Relaxed surfaces of Y2C3N6 (R-3c)

Miller indices refer to the conventional cell with roughly a = 6.4 Å, c = 29.7 Å. A slab's termination, or an adsorbate's site, needn't be the most stable one. Unless it was free, the lattice is the bulk crystal's, which may come from another functional.

A (01-18) slab (24 C, 48 N and 16 Y atoms), relaxed in r2SCAN:
88
Lattice="6.453 0 0 0 17.8962 0 0 0 26.8357" pbc="T T F"
N 2.655 7.226 7.567
N 3.798 16.174 7.567
Y 3.256 0.466 8.104
C 1.922 6.415 8.123
Y 3.197 9.414 8.104
C 4.531 15.363 8.123
N 4.338 2.363 8.221
N 2.115 11.311 8.221
N 1.215 1.065 8.666
N 5.238 10.013 8.666
C 4.529 3.387 8.826
C 1.924 12.336 8.826
N 1.404 5.611 8.897
N 5.049 14.559 8.897
N 4.738 4.437 9.452
N 1.715 13.385 9.452
C 0.907 1.743 9.622
C 5.546 10.691 9.622
Y 3.473 6.229 10.03
Y 2.98 15.177 10.03
N 2.892 8.517 10.122
N 3.561 17.465 10.122
N 0.591 2.431 10.605
N 5.862 11.379 10.605
Y 0.236 4.752 10.733
Y 6.217 13.7 10.733
C 4.04 0.096 11.117
C 2.412 9.045 11.117
N 5.414 6.688 11.233
N 1.039 15.636 11.233
N 2.171 5.668 11.822
N 4.282 14.616 11.822
C 5.305 7.655 11.973
C 1.148 16.603 11.973
N 4.499 0.583 12.127
N 1.954 9.531 12.127
Y 0.032 1.647 12.734
N 5.148 8.629 12.695
Y 6.421 10.595 12.734
N 1.305 17.577 12.695
N 5.985 3.972 12.9
C 2.459 6.199 12.894
N 0.468 12.92 12.9
C 3.994 15.147 12.894
C 5.686 4.53 13.942
N 2.759 6.757 13.936
C 0.767 13.478 13.942
N 3.694 15.706 13.936
Y 3.194 0.134 14.101
N 1.922 2.101 14.141
Y 3.259 9.082 14.101
N 4.531 11.049 14.141
N 5.18 1.198 14.708
N 1.273 10.146 14.708
C 2.079 3.075 14.862
C 4.374 12.023 14.862
N 5.397 5.062 15.014
N 1.056 14.01 15.014
N 2.187 4.042 15.603
N 4.265 12.99 15.603
C 5.639 1.685 15.719
C 0.814 10.633 15.719
Y 3.462 5.978 16.102
Y 2.991 14.926 16.102
N 3.817 8.298 16.23
N 2.636 17.246 16.23
N 6.118 2.212 16.713
N 0.335 11.16 16.713
Y 0.247 4.5 16.806
Y 6.206 13.448 16.806
C 2.32 0.039 17.214
C 4.133 8.987 17.214
N 1.511 6.293 17.383
N 4.942 15.241 17.383
N 4.631 5.119 17.938
N 1.822 14.067 17.938
C 1.303 7.342 18.009
C 5.15 16.29 18.009
N 2.012 0.716 18.17
N 4.441 9.664 18.17
N 1.112 8.367 18.614
N 5.341 17.315 18.614
Y 6.424 1.316 18.731
C 5.148 4.314 18.713
Y 0.029 10.264 18.731
C 1.305 13.262 18.713
N 5.882 3.503 19.269
N 0.571 12.451 19.269

A (10-11) slab (12 C, 24 N and 8 Y atoms), relaxed in r2SCAN:
44
Lattice="6.453 0 0 -3.2265 10.0827 0 0 0 25.867" pbc="T T F"
N -1.737 10.022 7.493
C 2.109 0.975 7.708
N 2.728 2.004 7.929
N 1.955 7.054 7.939
Y 3.18 8.865 8.457
C 1.646 6.115 8.631
Y 3.161 3.598 9.335
N 1.382 5.125 9.338
N 5.679 0.227 10.035
C 5.423 1.427 10.032
N 5.18 2.617 10.061
N 4.549 5.443 10.206
C 4.249 6.62 10.299
N 3.938 7.808 10.365
Y 0.021 4.348 11.033
N 1.897 2.87 11.075
C 1.882 1.784 11.632
Y 3.219 9.293 12.06
N 1.836 0.702 12.195
N 0.564 5.832 12.743
C 0.941 6.992 12.711
N 1.3 8.163 12.709
N -0.564 3.218 13.124
N 5.153 0.887 13.158
C 5.512 2.058 13.156
N -1.836 8.348 13.672
Y 0.008 9.839 13.807
C -1.882 7.266 14.235
Y -0.021 4.702 14.834
N -1.897 6.18 14.792
N 2.515 1.242 15.502
C 2.204 2.43 15.568
N 1.904 3.608 15.661
N 1.273 6.433 15.806
C 1.029 7.623 15.835
N 0.774 8.823 15.832
N 5.071 3.926 16.529
Y 3.292 5.452 16.532
C 4.807 2.936 17.236
Y 3.273 0.185 17.41
N 4.498 1.996 17.928
N 3.725 7.047 17.938
C -2.109 8.075 18.159
N -1.49 9.111 18.374

A (11-26) slab (24 C, 48 N and 16 Y atoms), relaxed in r2SCAN:
88
Lattice="11.1768 0 0 3.7256 11.825 0 0 0 27.7986" pbc="T T F"
N 11.267 6.017 7.698
C 11.473 7.092 8.211
N 14.337 11.576 8.203
N 10.994 11.76 8.262
Y 12.561 10.255 8.467
C 10.636 0.861 8.676
Y 11.413 4.106 8.84
N 11.679 8.192 8.752
C 7.318 0.79 9.12
N 10.649 2.005 9.167
N 7.373 1.65 10.008
N 1.871 4.533 10.197
N 9.74 4.563 10.306
N 5.357 4.436 10.512
C 9.5 5.741 10.557
N 12.562 10.177 10.717
N 9.297 6.919 10.783
C 12.85 5.522 10.873
N 6.108 10.013 10.945
C 5.705 5.455 11.05
Y 9.283 2.411 11.146
Y 11.201 8.325 11.162
Y 5.67 2.392 11.358
Y 7.442 8.281 11.377
C 13.017 11.117 11.365
N 9.34 9.731 11.48
N 6.067 6.496 11.632
N 12.616 6.52 11.564
C 5.862 10.837 11.792
C 9.106 10.898 11.774
N 9.738 0.242 11.974
N 5.111 0.225 12.085
N 7.512 3.078 12.543
N 5.639 11.679 12.679
N 10.771 2.77 12.927
N 4.188 2.78 13.139
C 3.934 3.938 13.436
C 7.288 3.879 13.446
C 11.135 3.765 13.525
N 11.605 8.407 13.474
N 7.133 8.333 13.64
N 3.726 5.106 13.719
Y 11.24 0.586 13.806
Y 13.045 6.513 13.851
Y 5.583 6.572 13.948
Y 3.663 0.675 13.993
N 3.726 7.98 14.079
N 11.495 4.752 14.159
N 7.023 4.679 14.325
C 7.493 9.321 14.273
C 3.517 9.148 14.363
C 11.34 9.207 14.353
N 3.263 10.306 14.66
N 7.857 10.316 14.872
N 1.813 1.406 15.12
N 11.116 10.008 15.256
N 9.791 1.036 15.714
N 5.165 1.019 15.825
C 1.59 2.249 16.007
C 9.522 2.188 16.024
N 6.012 6.566 16.235
N 12.561 6.59 16.167
N 9.288 3.354 16.318
C 5.611 1.969 16.433
Y 11.186 4.805 16.422
Y 12.958 10.694 16.441
Y 7.427 4.76 16.637
C 12.923 7.631 16.749
Y 9.345 10.674 16.653
N 1.343 3.073 16.854
C 5.778 7.564 16.926
N 9.331 6.167 17.015
N 6.066 2.909 17.082
C 9.128 7.345 17.242
N 13.271 8.65 17.287
N 8.888 8.522 17.493
N 5.581 8.552 17.601
N 11.256 11.436 17.791
N 7.979 11.081 18.631
C 7.584 0.47 18.679
N 6.949 4.894 19.047
Y 7.215 8.98 18.959
C 4.267 0.4 19.123
Y 6.067 2.831 19.332
N 7.634 1.325 19.537
N 4.291 1.51 19.595
C 7.155 5.994 19.587
N 7.361 7.069 20.101

A (21-31) slab (30 C, 60 N and 20 Y atoms), relaxed in r2SCAN:
110
Lattice="10.5864 0 0 4.6862 16.021 0 0 0 27.4468" pbc="T T F"
N 7.006 13.135 7.628
C 8.183 12.812 7.749
N 9.352 12.495 7.88
N 13.915 14.465 8.629
N 8.572 8.346 8.908
Y 5.433 13.76 8.941
C 9.584 8.982 9.063
Y 10.964 11.898 9.187
N 11.993 6.668 9.268
N 10.637 9.619 9.251
C 12.946 14.209 9.302
C 10.979 6.132 9.632
C 1.625 2.143 9.721
N 11.004 2.33 9.691
N 13.233 10.863 9.693
N 2.831 1.945 9.762
N 9.92 5.604 10.026
C 3.655 11.46 10.038
N 11.945 13.895 9.968
Y 12.541 8.652 10.111
Y 8.003 6.834 10.421
N 4.668 12.076 10.363
Y 9.54 3.486 10.783
N 7.323 4.595 10.809
N 6.609 14.231 10.822
C 7.682 14.789 11.014
Y 4.412 1.605 11.19
N 9.922 12.236 11.204
N 8.751 15.324 11.235
C 6.322 4.166 11.37
N 6.202 7.918 11.509
N 3.756 8.033 11.519
C 4.979 7.972 11.498
C 8.904 11.734 11.647
N 6.562 0.651 11.774
N 5.324 3.708 11.913
Y 10.8 14.343 11.904
C 7.565 1.284 12.074
N 11.479 8.245 12.141
N 7.875 11.259 12.107
N 9.056 7.956 12.159
C 10.268 8.103 12.161
Y 5.886 12.56 12.35
N 8.562 1.939 12.35
N 10.695 3.881 12.724
C 11.683 4.558 12.954
N 3.271 2.007 13.112
N 2.096 5.207 13.218
Y 7.385 9.244 13.171
N 5.413 10.535 13.421
N 4.24 13.748 13.47
N 12.383 13.712 13.49
C 13.601 13.725 13.462
C 2.257 1.491 13.56
Y 2.576 7.466 13.556
Y 4.076 4.081 13.89
C 4.396 10.056 13.887
N 1.24 1.012 14.026
N 7.099 13.82 13.977
C 8.324 13.843 13.985
N 9.543 13.856 13.957
N 4.557 6.34 14.229
Y 9.854 2.303 14.276
N 3.382 9.541 14.335
C 5.556 6.989 14.493
N 6.545 7.666 14.723
N 8.677 9.608 15.096
Y 5.453 15.008 15.097
N 9.365 0.288 15.34
N 5.76 3.302 15.306
C 6.972 3.444 15.286
N 8.183 3.591 15.288
C 9.674 10.263 15.373
N 11.915 7.839 15.533
Y 11.125 13.225 15.543
N 10.677 10.896 15.673
C 13.022 15.834 15.8
N 2.897 3.514 15.928
C 1.674 3.575 15.949
N 11.037 3.629 15.937
C 10.918 7.381 16.077
N 13.175 12.244 16.212
N 12.003 15.332 16.242
Y 12.828 9.943 16.257
C 14.243 12.779 16.433
N 9.916 6.952 16.638
N 4.73 13.337 16.624
Y 7.7 8.061 16.664
Y 9.237 4.713 17.026
N 6.671 15.492 17.084
Y 4.699 2.895 17.335
C 2.998 0.087 17.408
N 7.319 5.943 17.42
N 9.981 13.673 17.479
C 5.028 9.404 17.726
N 3.821 9.602 17.684
N 4.006 0.684 17.754
C 6.261 5.415 17.815
N 6.235 9.217 17.756
C 8.98 13.359 18.145
N 6.602 1.928 18.196
N 5.246 4.879 18.179
Y 10.961 15.67 18.259
C 7.655 2.565 18.384
N 8.667 3.201 18.539
Y 5.906 13.808 18.506
N 8.01 13.103 18.817
N 12.574 15.073 19.567
C 13.743 14.756 19.697
N 4.333 14.434 19.819
